Relaxed structures: F-43m LiAlSi(110) on F-43m GaAs(100)

4 cells of LiAlSi(110) on 6 of GaAs(100), with [1-10] along [01-1]; the film is strained by +1.4% and −4.4% in the plane and +0.4% along its normal. The learned potential PET-MAD placed the film on the substrate, for up to three pairs of terminations. DFT then relaxed up to 6 Å on each side of the interface, with the rest of the substrate held and the rest of the film rigid, and the same atoms of each slab alone.

The interface (44 Al, 48 As, 48 Ga, 44 Li and 44 Si atoms), relaxed in r2SCAN+rVV10:
228
Lattice="0 7.9899 0 -11.9848 -3.9949 0 0 0 57.6" pbc="T T F"
Ga -7.989 -0.001 6.822
Ga -3.994 3.994 6.822
Ga 0.001 7.989 6.822
As -7.993 -2.287 6.917
As -3.998 1.708 6.917
As -7.996 2.286 6.917
As -0.006 2.286 6.917
As -0.003 5.703 6.917
As -4.001 6.281 6.917
Ga -9.991 -2 8.425
Ga -5.997 -1.999 8.424
Ga -9.992 1.996 8.424
Ga -5.996 1.995 8.425
Ga -2.002 1.996 8.424
Ga -2.001 5.99 8.425
As -9.986 -0.004 9.871
As -5.995 -0.003 9.872
As -1.996 -0.004 9.871
As -9.99 3.992 9.872
As -5.991 3.991 9.871
As -2 3.992 9.872
Ga -7.99 0 11.28
Ga -3.995 0 11.28
Ga 0 0 11.28
Ga -7.99 3.995 11.28
Ga -3.995 3.995 11.28
Ga 0 3.995 11.28
As -7.99 -1.998 12.692
As -7.99 1.998 12.692
As -3.995 1.998 12.692
As 0 1.998 12.692
As -3.995 5.992 12.692
As 0 5.992 12.692
Ga -9.987 -1.998 14.105
Ga -5.992 -1.997 14.105
Ga -9.987 1.997 14.105
Ga -5.992 1.998 14.105
Ga -1.997 1.998 14.105
Ga -1.997 5.992 14.105
As -9.987 0 15.517
As -5.992 0 15.517
As -1.997 0 15.517
As -9.987 3.995 15.517
As -5.992 3.995 15.517
As -1.997 3.995 15.517
Ga -7.99 0 16.929
Ga -3.995 0 16.929
Ga 0 0 16.929
Ga -7.99 3.995 16.929
Ga -3.995 3.995 16.929
Ga 0 3.995 16.929
As -7.99 -1.998 18.342
As -7.99 1.998 18.342
As -3.995 1.998 18.342
As 0 1.998 18.342
As -3.995 5.992 18.342
As 0 5.992 18.342
Ga -9.987 -1.998 19.754
Ga -5.992 -1.997 19.754
Ga -9.987 1.997 19.754
Ga -5.992 1.998 19.754
Ga -1.997 1.998 19.754
Ga -1.997 5.992 19.754
As -9.987 0 21.167
As -5.992 0 21.167
As -1.997 0 21.167
As -9.987 3.995 21.167
As -5.992 3.995 21.167
As -1.997 3.995 21.167
Ga -3.984 0.004 22.523
Ga -3.996 4.003 22.545
Ga -11.98 -3.993 22.644
Ga -11.973 -0.001 22.609
Ga -8 -0.012 22.584
Ga -8.009 3.992 22.59
As -3.996 1.987 23.902
As -3.991 6.017 23.911
As -8.054 -1.998 24.013
As -8.05 1.98 23.99
As -11.957 -1.968 24.091
As -11.947 1.968 24.082
Ga -6.001 2.043 25.29
Ga -5.993 5.938 25.305
Ga -2.066 2.123 25.392
Ga -2.046 5.909 25.387
Ga -9.965 -2.018 25.601
Ga -9.945 1.974 25.577
As -5.625 3.982 26.665
As -6.351 0 26.754
As -1.807 0.024 26.755
Ga -4.083 0.026 26.922
As -2.254 4.027 26.918
As -9.945 3.954 27.002
As -9.905 -0.014 27.132
Ga -7.674 3.983 27.861
Ga -0.153 3.976 28.137
Li -11.865 -3.705 28.502
Li -10.262 2.224 29.231
Li -5.41 3.951 29.186
Li -5.767 0.016 29.327
Si -7.275 -2.058 29.54
Al -8.747 -0.095 29.472
Al -2.286 0.067 29.535
Si -7.369 2.028 29.542
Al -2.513 4.082 29.603
Si -0.932 5.968 29.617
Si -0.998 2.188 29.677
Al -8.366 4.02 30.428
Si -4.159 0.041 31.427
Al -5.732 2.05 31.531
Si -4.22 4.039 31.518
Al -5.712 6.007 31.542
Si -10.223 0.023 31.599
Li -2.615 2.08 31.623
Li -2.592 6.013 31.602
Al -11.705 -1.931 31.742
Si -10.336 4.004 31.739
Li -8.747 -1.879 31.764
Li -8.737 1.914 31.789
Al -11.732 1.961 31.764
Si -7.151 -1.956 33.727
Al -8.682 0.027 33.73
Li -5.589 0.027 33.665
Al -2.713 0.033 33.697
Si -7.142 2.013 33.731
Al -8.674 4.018 33.734
Li -5.624 4.028 33.7
Al -2.73 4.017 33.721
Li -11.633 0.019 33.752
Si -1.225 2.033 33.776
Li -11.7 4.016 33.8
Si -1.237 6.005 33.782
Al -11.701 -1.972 35.834
Li -8.651 -1.971 35.835
Si -10.187 0.025 35.834
Si -4.195 0.025 35.834
Al -11.701 2.023 35.834
Li -8.651 2.023 35.835
Al -5.709 2.023 35.834
Li -2.659 2.023 35.835
Si -10.187 4.02 35.834
Si -4.195 4.02 35.834
Al -5.709 6.018 35.834
Li -2.659 6.018 35.835
Si -7.191 -1.972 37.931
Li -11.648 0.026 37.932
Al -8.705 0.026 37.932
Li -5.655 0.026 37.932
Al -2.713 0.026 37.932
Si -7.191 2.023 37.931
Si -1.199 2.023 37.931
Li -11.648 4.021 37.932
Al -8.705 4.021 37.932
Li -5.655 4.021 37.932
Al -2.713 4.021 37.932
Si -1.199 6.018 37.931
Al -11.701 -1.972 40.03
Li -8.651 -1.971 40.03
Si -10.187 0.025 40.029
Si -4.195 0.025 40.029
Al -11.701 2.023 40.03
Li -8.651 2.023 40.03
Al -5.709 2.023 40.03
Li -2.659 2.023 40.03
Si -10.187 4.02 40.029
Si -4.195 4.02 40.029
Al -5.709 6.018 40.03
Li -2.659 6.018 40.03
Si -7.191 -1.972 42.127
Li -11.648 0.026 42.127
Al -8.705 0.026 42.127
Li -5.655 0.026 42.127
Al -2.713 0.026 42.127
Si -7.191 2.023 42.127
Si -1.199 2.023 42.127
Li -11.648 4.021 42.127
Al -8.705 4.021 42.127
Li -5.655 4.021 42.127
Al -2.713 4.021 42.127
Si -1.199 6.018 42.127
Al -11.701 -1.972 44.225
Li -8.651 -1.971 44.225
Si -10.187 0.025 44.224
Si -4.195 0.025 44.224
Al -11.701 2.023 44.225
Li -8.651 2.023 44.225
Al -5.709 2.023 44.225
Li -2.659 2.023 44.225
Si -10.187 4.02 44.224
Si -4.195 4.02 44.224
Al -5.709 6.018 44.225
Li -2.659 6.018 44.225
Si -7.178 -1.968 46.294
Li -11.636 0.03 46.313
Al -8.694 0.028 46.316
Li -5.644 0.03 46.313
Al -2.702 0.028 46.316
Si -7.178 2.027 46.294
Si -1.186 2.027 46.294
Li -11.636 4.025 46.313
Al -8.694 4.022 46.316
Li -5.644 4.025 46.313
Al -2.702 4.022 46.316
Si -1.186 6.022 46.294
Li -8.683 -1.966 48.333
Li -8.683 2.029 48.333
Li -2.691 2.029 48.333
Li -2.691 6.024 48.333
Si -10.232 0.031 48.416
Si -4.24 0.031 48.416
Si -10.232 4.026 48.416
Si -4.24 4.026 48.416
Al -11.755 -1.968 48.458
Al -11.755 2.027 48.458
Al -5.763 2.027 48.458
Al -5.763 6.022 48.458
Al -8.343 0.031 50.046
Al -2.35 0.031 50.046
Al -8.343 4.026 50.046
Al -2.35 4.026 50.046
Si -7.151 -1.967 50.565
Si -7.151 2.027 50.565
Si -1.159 2.028 50.565
Si -1.159 6.023 50.565
Li -11.521 0.031 50.803
Li -5.528 0.031 50.803
Li -11.521 4.026 50.803
Li -5.528 4.026 50.803

The strained slab of F-43m LiAlSi(110) alone (44 Al, 44 Li and 44 Si atoms), relaxed in r2SCAN+rVV10:
132
Lattice="0 7.9899 0 -11.9848 -3.9949 0 0 0 34.56" pbc="T T F"
Li -11.703 0.054 6.466
Li -5.71 0.054 6.466
Li -11.702 4.049 6.467
Li -5.71 4.049 6.466
Si -7.324 -1.944 6.709
Si -7.324 2.051 6.709
Si -1.332 2.051 6.709
Si -1.332 6.046 6.709
Al -8.531 0.054 7.224
Al -2.538 0.054 7.224
Al -8.531 4.049 7.224
Al -2.538 4.049 7.224
Al -11.929 -1.944 8.841
Al -5.936 -1.944 8.841
Al -11.929 2.051 8.841
Al -5.936 2.051 8.841
Si -10.417 0.053 8.856
Si -4.425 0.053 8.856
Si -10.417 4.048 8.856
Si -4.425 4.048 8.856
Li -8.868 -1.944 8.975
Li -8.868 2.051 8.975
Li -2.876 2.051 8.975
Li -2.876 6.046 8.975
Si -7.362 -1.945 10.998
Li -11.811 0.052 10.983
Al -8.874 0.052 10.995
Li -5.818 0.052 10.983
Al -2.881 0.052 10.995
Si -7.362 2.05 10.998
Si -1.37 2.05 10.998
Li -11.811 4.047 10.983
Al -8.874 4.047 10.995
Li -5.818 4.047 10.983
Al -2.881 4.047 10.995
Si -1.37 6.045 10.998
Al -11.883 -1.947 13.086
Li -8.833 -1.946 13.086
Al -5.891 -1.947 13.086
Si -10.369 0.05 13.085
Si -4.377 0.05 13.085
Al -11.883 2.048 13.086
Li -8.833 2.048 13.086
Al -5.891 2.048 13.086
Li -2.841 2.048 13.086
Si -10.369 4.045 13.085
Si -4.377 4.045 13.085
Li -2.841 6.043 13.086
Si -7.373 -1.947 15.183
Li -11.829 0.051 15.183
Al -8.887 0.051 15.183
Li -5.837 0.051 15.183
Al -2.894 0.051 15.183
Si -7.373 2.048 15.183
Si -1.38 2.048 15.183
Li -11.829 4.046 15.183
Al -8.887 4.046 15.183
Li -5.837 4.046 15.183
Al -2.894 4.046 15.183
Si -1.38 6.043 15.183
Al -11.883 -1.947 17.281
Li -8.833 -1.946 17.281
Al -5.891 -1.947 17.281
Si -10.369 0.05 17.28
Si -4.377 0.05 17.28
Al -11.883 2.048 17.281
Li -8.833 2.048 17.281
Al -5.891 2.048 17.281
Li -2.841 2.048 17.281
Si -10.369 4.045 17.28
Si -4.377 4.045 17.28
Li -2.841 6.043 17.281
Si -7.373 -1.947 19.378
Li -11.829 0.051 19.378
Al -8.887 0.051 19.378
Li -5.837 0.051 19.378
Al -2.894 0.051 19.378
Si -7.373 2.048 19.378
Si -1.38 2.048 19.378
Li -11.829 4.046 19.378
Al -8.887 4.046 19.378
Li -5.837 4.046 19.378
Al -2.894 4.046 19.378
Si -1.38 6.043 19.378
Al -11.883 -1.947 21.476
Li -8.833 -1.946 21.476
Al -5.891 -1.947 21.476
Si -10.369 0.05 21.475
Si -4.377 0.05 21.475
Al -11.883 2.048 21.476
Li -8.833 2.048 21.476
Al -5.891 2.048 21.476
Li -2.841 2.048 21.476
Si -10.369 4.045 21.475
Si -4.377 4.045 21.475
Li -2.841 6.043 21.476
Si -7.36 -1.943 23.545
Si -7.36 2.052 23.545
Si -1.368 2.052 23.545
Si -1.368 6.047 23.545
Li -11.818 -3.94 23.564
Li -11.818 0.055 23.564
Al -8.876 0.053 23.567
Li -5.825 0.055 23.564
Al -2.883 0.053 23.567
Al -8.876 4.047 23.567
Al -2.883 4.047 23.567
Li -5.825 4.05 23.564
Li -8.865 -1.941 25.585
Li -8.865 2.054 25.585
Li -2.872 2.054 25.585
Li -2.872 6.049 25.585
Al -11.937 -1.943 25.71
Al -5.944 -1.943 25.71
Si -10.414 0.056 25.667
Si -4.421 0.056 25.667
Al -11.937 2.052 25.71
Al -5.944 2.052 25.71
Si -10.414 4.051 25.667
Si -4.421 4.051 25.667
Al -8.524 0.056 27.297
Al -2.532 0.056 27.297
Al -8.524 4.051 27.297
Al -2.532 4.051 27.297
Si -7.333 -1.942 27.816
Si -7.333 2.053 27.816
Si -1.34 2.053 27.816
Si -1.34 6.048 27.816
Li -11.702 0.056 28.054
Li -5.71 0.056 28.054
Li -11.702 4.051 28.054
Li -5.71 4.051 28.054

The interface (44 Al, 48 As, 48 Ga, 44 Li and 44 Si atoms), relaxed in r2SCAN+rVV10:
228
Lattice="0 7.9899 0 -11.9848 -3.9949 0 0 0 60.48" pbc="T T F"
As -7.987 -2.018 7.512
As -11.982 1.977 7.512
As -3.993 1.977 7.512
Ga -9.488 -2.001 9.297
Ga -6.496 -2.001 9.304
Ga -10.491 1.994 9.304
Ga -5.493 1.994 9.297
Ga -2.501 1.994 9.304
Ga -1.498 5.989 9.297
As -9.986 -0.004 10.625
As -5.993 -0.001 10.623
As -1.997 -0.004 10.625
As -9.988 3.994 10.623
As -5.992 3.991 10.625
As -1.998 3.994 10.623
Ga -7.99 0.022 12.057
Ga -3.996 -0.021 12.056
Ga 0 0.022 12.057
Ga -7.991 3.974 12.056
Ga -3.995 4.017 12.057
Ga -0.001 3.974 12.056
As -7.99 -1.998 13.471
As -7.99 1.998 13.471
As -3.995 1.998 13.471
As 0 1.998 13.471
As -3.995 5.992 13.471
As 0 5.992 13.471
Ga -9.987 -1.998 14.884
Ga -5.992 -1.997 14.884
Ga -9.987 1.997 14.884
Ga -5.992 1.998 14.884
Ga -1.997 1.998 14.884
Ga -1.997 5.992 14.884
As -9.987 0 16.296
As -5.992 0 16.296
As -1.997 0 16.296
As -9.987 3.995 16.296
As -5.992 3.995 16.296
As -1.997 3.995 16.296
Ga -7.99 0 17.709
Ga -3.995 0 17.709
Ga 0 0 17.709
Ga -7.99 3.995 17.709
Ga -3.995 3.995 17.709
Ga 0 3.995 17.709
As -7.99 -1.998 19.121
As -7.99 1.998 19.121
As -3.995 1.998 19.121
As 0 1.998 19.121
As -3.995 5.992 19.121
As 0 5.992 19.121
Ga -9.987 -1.998 20.533
Ga -5.992 -1.997 20.533
Ga -9.987 1.997 20.533
Ga -5.992 1.998 20.533
Ga -1.997 1.998 20.533
Ga -1.997 5.992 20.533
As -9.987 0 21.946
As -5.992 0 21.946
As -1.997 0 21.946
As -9.987 3.995 21.946
As -5.992 3.995 21.946
As -1.997 3.995 21.946
Ga -7.99 0 23.358
Ga -3.995 0 23.358
Ga 0 0 23.358
Ga -7.99 3.995 23.358
Ga -3.995 3.995 23.358
Ga 0 3.995 23.358
As -0.003 1.998 24.744
As -4.003 5.989 24.737
As -8.046 -2.008 24.791
As -11.98 1.992 24.796
As -8.014 2.004 24.791
As -3.979 1.997 24.77
Ga -6.002 5.886 26.12
Ga -10.062 -2.056 26.232
Ga -1.968 2.018 26.181
Ga -5.985 2.087 26.16
Ga -2.037 5.979 26.177
Ga -9.992 1.975 26.269
As -6.025 -0.031 27.421
As -1.687 0.011 27.554
As -2.149 3.998 27.623
As -10.263 -0.075 27.653
As -9.806 3.98 27.719
As -5.961 4.013 27.703
Ga -3.876 -0.231 28.414
Ga -8.105 0.215 28.612
Ga -0.337 4.35 29.226
Ga -7.812 4.092 29.315
Ga -4.059 4.081 29.294
Ga -11.517 3.909 29.442
As -0.63 1.963 30.097
As -8.2 1.82 30.238
As -3.379 6.427 30.261
Li -3.149 1.026 31.342
Li -9.414 -2.925 31.486
Si -4.941 2.975 31.547
Al -6.613 4.864 31.645
Si -5.194 -1.097 31.741
Al -6.445 1.03 31.695
Al -0.558 5.039 31.74
Li -9.685 0.888 31.823
Si -11.09 3.03 31.767
Si -11.184 -1.042 31.91
Li -3.594 4.892 32.006
Al -0.47 0.942 32.323
Al -9.516 -1.136 33.831
Si -8.013 0.916 33.815
Al -9.547 2.913 33.792
Li -6.461 2.933 33.776
Al -3.603 2.962 33.806
Si -8.049 4.868 33.781
Li -6.547 -1.112 33.865
Al -3.714 -1.06 33.877
Si -2.108 4.981 33.865
Li -0.593 6.897 33.9
Si -2.233 0.924 33.952
Li -0.672 2.986 33.974
Li -9.51 -3.088 35.916
Si -11.057 -1.077 35.925
Li -9.506 0.925 35.918
Al -6.619 0.922 35.946
Si -11.061 2.927 35.919
Si -5.105 2.927 35.924
Al -6.609 4.906 35.936
Si -5.122 -1.082 35.98
Li -3.61 0.925 36.004
Al -0.615 0.922 35.953
Li -3.564 4.926 35.957
Al -0.585 4.936 35.95
Al -9.601 -1.072 38.042
Li -6.551 -1.072 38.043
Al -3.609 -1.072 38.042
Si -8.087 0.925 38.042
Si -2.095 0.925 38.042
Al -9.601 2.923 38.042
Li -6.551 2.923 38.043
Al -3.609 2.923 38.042
Li -0.559 2.923 38.043
Si -8.087 4.92 38.042
Si -2.095 4.92 38.042
Li -0.559 6.918 38.043
Li -9.548 -3.069 40.14
Si -11.083 -1.072 40.139
Si -5.091 -1.072 40.139
Li -9.548 0.926 40.14
Al -6.605 0.926 40.14
Li -3.555 0.926 40.14
Al -0.613 0.926 40.14
Si -11.083 2.923 40.139
Si -5.091 2.923 40.139
Al -6.605 4.921 40.14
Li -3.555 4.921 40.14
Al -0.613 4.921 40.14
Al -9.601 -1.072 42.237
Li -6.551 -1.072 42.238
Al -3.609 -1.072 42.237
Si -8.087 0.925 42.237
Si -2.095 0.925 42.237
Al -9.601 2.923 42.237
Li -6.551 2.923 42.238
Al -3.609 2.923 42.237
Li -0.559 2.923 42.238
Si -8.087 4.92 42.237
Si -2.095 4.92 42.237
Li -0.559 6.918 42.238
Li -9.548 -3.069 44.335
Si -11.083 -1.072 44.335
Si -5.091 -1.072 44.335
Li -9.548 0.926 44.335
Al -6.605 0.926 44.335
Li -3.555 0.926 44.335
Al -0.613 0.926 44.335
Si -11.083 2.923 44.335
Si -5.091 2.923 44.335
Al -6.605 4.921 44.335
Li -3.555 4.921 44.335
Al -0.613 4.921 44.335
Al -9.601 -1.072 46.433
Li -6.551 -1.072 46.433
Al -3.609 -1.072 46.433
Si -8.087 0.925 46.432
Si -2.095 0.925 46.432
Al -9.601 2.923 46.433
Li -6.551 2.923 46.433
Al -3.609 2.923 46.433
Li -0.559 2.923 46.433
Si -8.087 4.92 46.432
Si -2.095 4.92 46.432
Li -0.559 6.918 46.433
Li -9.536 -3.065 48.521
Si -11.071 -1.068 48.502
Si -5.078 -1.068 48.502
Li -9.536 0.93 48.521
Al -6.594 0.927 48.524
Li -3.544 0.93 48.521
Al -0.602 0.927 48.524
Si -11.071 2.926 48.502
Si -5.078 2.926 48.502
Al -6.594 4.922 48.524
Li -3.544 4.925 48.521
Al -0.602 4.922 48.524
Li -6.583 -1.066 50.541
Li -6.583 2.929 50.541
Li -0.591 2.929 50.541
Li -0.591 6.924 50.541
Si -8.132 0.931 50.624
Si -2.139 0.931 50.624
Si -8.132 4.926 50.624
Si -2.139 4.926 50.624
Al -9.655 -1.068 50.666
Al -3.663 -1.068 50.666
Al -9.655 2.927 50.666
Al -3.663 2.927 50.666
Al -6.242 0.931 52.254
Al -0.25 0.931 52.254
Al -6.242 4.926 52.254
Al -0.25 4.926 52.254
Si -11.043 -1.068 52.773
Si -5.051 -1.068 52.773
Si -11.043 2.927 52.773
Si -5.051 2.927 52.773
Li -9.421 -3.064 53.011
Li -9.421 0.931 53.011
Li -3.428 0.931 53.011
Li -3.428 4.926 53.011
